Relaxed structures: R-3c CaCO3(10-11) on Pnna SnWO4(010)

2 cells of CaCO3(10-11) on 2 of SnWO4(010), with [1-210] along [001]; the film is strained by −0.5% and −3.7% in the plane and +1.6% along its normal. The learned potential PET-MAD placed the film on the substrate, for up to three pairs of terminations. DFT then relaxed up to 6 Å on each side of the interface, with the rest of the substrate held and the rest of the film rigid, and the same atoms of each slab alone.

The interface (18 C, 18 Ca, 118 O, 16 Sn and 16 W atoms), relaxed in r2SCAN+rVV10:
186
Lattice="4.9797 0 0 0 11.1277 0 0 0 56" pbc="T T F"
Sn 3.763 3.904 6.55
Sn 3.763 9.468 6.55
O 4.376 2.086 7.399
O 0.465 4.723 7.447
O 4.376 7.65 7.399
O 0.465 10.286 7.447
O 2.319 0.748 8.531
O 2.748 3.66 8.488
O 2.319 6.312 8.531
O 2.748 9.224 8.488
W 3.699 1.724 9.064
W 1.234 4.558 9.106
W 3.699 7.288 9.064
W 1.234 10.122 9.106
O 4.814 0.427 9.642
O 4.814 5.991 9.642
O 0.26 3.183 9.673
O 0.26 8.746 9.673
O 2.979 2.248 10.734
O 2.979 7.812 10.734
O 1.988 5.019 10.797
O 1.988 10.583 10.797
Sn 1.387 1.391 11.965
Sn 3.593 4.173 11.965
Sn 1.387 6.955 11.965
Sn 3.593 9.737 11.965
O 2.982 0.553 13.181
O 1.998 3.335 13.181
O 2.982 6.117 13.181
O 1.998 8.899 13.181
O 0.001 2.081 14.324
O 4.978 4.863 14.324
O 0.001 7.645 14.324
O 4.978 10.427 14.324
W 3.735 0.894 14.882
W 1.245 3.675 14.882
W 3.735 6.457 14.882
W 1.245 9.239 14.882
O 2.489 2.081 15.439
O 2.491 4.863 15.439
O 2.489 7.645 15.439
O 2.491 10.427 15.439
O 4.487 0.553 16.582
O 0.492 3.335 16.582
O 4.487 6.117 16.582
O 0.492 8.899 16.582
Sn 1.103 1.391 17.798
Sn 3.877 4.173 17.798
Sn 1.103 6.955 17.798
Sn 3.877 9.737 17.798
O 4.487 2.229 19.015
O 0.492 5.011 19.015
O 4.487 7.793 19.015
O 0.492 10.575 19.015
O 2.489 0.701 20.158
O 2.491 3.483 20.158
O 2.489 6.264 20.158
O 2.491 9.046 20.158
W 3.735 1.888 20.715
W 1.245 4.67 20.715
W 3.735 7.452 20.715
W 1.245 10.234 20.715
O 0.001 0.701 21.273
O 4.978 3.483 21.273
O 0.001 6.264 21.273
O 4.978 9.046 21.273
O 2.982 2.229 22.416
O 1.998 5.011 22.416
O 2.982 7.793 22.416
O 1.998 10.575 22.416
Sn 1.387 1.391 23.632
Sn 3.593 4.173 23.632
Sn 1.387 6.955 23.632
Sn 3.593 9.737 23.632
O 1.987 3.329 24.825
O 2.984 6.126 24.794
O 2.971 0.497 24.855
O 2.002 8.896 24.889
O 4.736 2.37 25.945
O 4.74 7.944 25.94
O 0.147 5.142 25.966
O 0.187 10.689 26.054
W 3.698 1.051 26.522
W 1.284 3.823 26.524
W 3.752 6.553 26.488
W 1.268 9.355 26.547
O 2.238 1.985 27.022
O 2.646 4.833 27.044
O 2.239 7.485 27.104
O 2.672 10.312 27.192
O 4.374 0.855 28.238
O 0.622 3.508 28.194
O 4.428 6.413 28.186
O 0.546 8.953 28.23
Sn 1.239 7.029 29.079
Ca 3.785 10.078 29.305
Sn 1.125 1.88 29.352
O 2.291 9.085 30.697
O 4.753 2.744 30.801
O 2.574 3.363 30.813
O 0.1 9.419 31.036
C 3.711 3.285 31.375
C 1.293 9.312 31.493
O 2.785 0.941 32.488
O 0.318 6.692 32.45
O 3.885 3.7 32.581
Ca 3.678 8.318 32.648
Ca 1.209 2.695 32.697
O 1.509 9.351 32.743
O 2.332 6.614 33.42
C 3.514 0.972 33.529
O 4.802 1.002 33.465
C 1.042 6.607 33.494
Ca 3.626 5.049 34.54
O 4.178 9.312 34.647
Ca 1.126 10.63 34.635
O 2.941 0.964 34.696
O 1.691 3.774 34.654
O 0.475 6.5 34.657
C 1.078 3.445 35.74
O 4.777 3.413 35.741
C 3.567 8.996 35.737
O 2.286 8.967 35.753
O 0.449 0.289 36.732
O 2.939 5.853 36.732
Ca 3.586 1.72 36.762
O 1.742 3.149 36.794
Ca 1.096 7.284 36.762
O 4.232 8.713 36.794
C 1.089 0.069 37.829
O 2.378 0.07 37.83
C 3.579 5.633 37.829
O 4.868 5.634 37.83
O 4.232 2.547 38.866
Ca 1.094 3.98 38.894
O 2.937 5.41 38.924
O 1.742 8.111 38.866
Ca 3.584 9.544 38.894
O 0.447 10.974 38.924
O 2.302 2.329 39.962
C 3.591 2.329 39.962
C 1.101 7.893 39.962
O 4.792 7.893 39.962
Ca 1.096 0.676 41.026
O 0.449 4.808 40.996
Ca 3.586 6.24 41.026
O 2.939 10.372 40.996
O 4.232 2.105 41.057
O 1.742 7.669 41.057
C 1.089 4.588 42.093
O 2.378 4.59 42.094
C 3.579 10.152 42.093
O 4.868 10.153 42.094
O 1.742 1.503 43.13
O 4.232 7.067 43.13
Ca 3.584 2.936 43.158
O 0.447 4.366 43.188
Ca 1.094 8.5 43.158
O 2.937 9.929 43.188
C 1.134 1.319 44.245
C 3.608 6.869 44.234
O 4.828 1.32 44.323
O 2.324 6.872 44.285
O 3.016 3.978 45.114
O 0.66 9.612 45.08
O 1.831 1.15 45.322
O 4.285 6.681 45.312
Ca 3.588 10.746 45.349
Ca 1.07 5.186 45.408
C 3.426 3.687 46.31
C 1.041 9.299 46.257
O 4.7 3.636 46.516
O 2.282 9.21 46.545
O 2.593 3.526 47.243
O 0.145 9.145 47.163
Ca 0.978 1.954 47.326
Ca 3.564 7.381 47.375
O 1.412 6.326 47.476
O 3.991 0.644 47.62
C 3.294 0.117 48.569
O 2.017 0.369 48.63
C 1.185 6.948 48.589
O 0.024 7.037 49.096
O 2.16 7.613 49.137
Ca 0.944 9.556 49.275
O 3.79 10.44 49.423

The strained slab of R-3c CaCO3(10-11) alone (18 C, 18 Ca and 54 O atoms), relaxed in r2SCAN+rVV10:
90
Lattice="4.9797 0 0 0 11.1277 0 0 0 32" pbc="T T F"
Ca 3.425 0.677 6.644
O 1.321 10.879 6.552
O 4.679 2.591 6.826
O 2.528 3.066 6.832
C 3.68 3.221 7.359
O 4.494 9.882 7.351
C 0.796 10.11 7.422
O 1.472 9.571 8.381
O 3.858 3.865 8.466
Ca 1.111 2.85 8.592
Ca 3.451 8.3 8.65
O 2.67 1.061 8.788
O 0.025 6.66 8.773
O 4.801 1.04 9.445
O 2.175 6.586 9.386
C 3.551 0.93 9.711
C 0.919 6.519 9.661
Ca 3.569 5.074 10.533
O 4.346 9.081 10.639
Ca 1.113 10.618 10.626
O 1.818 3.559 10.656
O 3.156 0.625 10.891
O 0.568 6.239 10.876
O 2.365 8.909 11.624
C 1.131 3.381 11.732
O 4.829 3.38 11.672
C 3.648 8.917 11.713
O 0.457 0.319 12.774
Ca 3.594 1.75 12.805
O 1.75 3.179 12.836
O 2.947 5.883 12.774
Ca 1.104 7.314 12.805
O 4.24 8.743 12.836
C 1.097 0.099 13.871
O 2.386 0.1 13.872
C 3.587 5.663 13.871
O 4.876 5.664 13.872
O 4.24 2.578 14.908
Ca 1.102 4.011 14.937
O 1.75 8.142 14.908
Ca 3.592 9.575 14.937
O 2.945 5.44 14.966
O 0.455 11.004 14.966
O 2.31 2.359 16.005
C 3.599 2.359 16.005
C 1.109 7.923 16.005
O 4.8 7.923 16.005
O 0.457 4.839 17.039
O 2.947 10.403 17.039
Ca 1.104 0.706 17.069
O 4.24 2.135 17.1
Ca 3.594 6.27 17.069
O 1.75 7.699 17.1
C 1.097 4.619 18.135
O 2.386 4.62 18.136
C 3.587 10.183 18.135
O 4.876 10.184 18.136
O 1.75 1.533 19.172
Ca 3.592 2.966 19.201
O 0.455 4.396 19.23
O 4.24 7.097 19.172
Ca 1.102 8.53 19.201
O 2.945 9.96 19.23
C 1.142 1.349 20.288
O 2.332 6.902 20.328
C 3.616 6.9 20.276
O 4.836 1.35 20.366
O 0.668 9.642 21.123
O 3.024 4.008 21.157
O 1.839 1.18 21.365
O 4.293 6.711 21.355
Ca 3.595 10.776 21.392
Ca 1.078 5.216 21.451
C 1.049 9.33 22.299
C 3.434 3.717 22.353
O 4.708 3.667 22.558
O 2.29 9.241 22.588
O 0.153 9.175 23.205
O 2.601 3.556 23.286
Ca 0.986 1.984 23.368
Ca 3.572 7.412 23.417
O 1.42 6.357 23.519
O 3.999 0.674 23.662
C 3.302 0.147 24.612
C 1.193 6.979 24.631
O 2.025 0.399 24.673
O 0.032 7.067 25.139
O 2.168 7.643 25.18
Ca 0.952 9.586 25.318
O 3.798 10.47 25.466
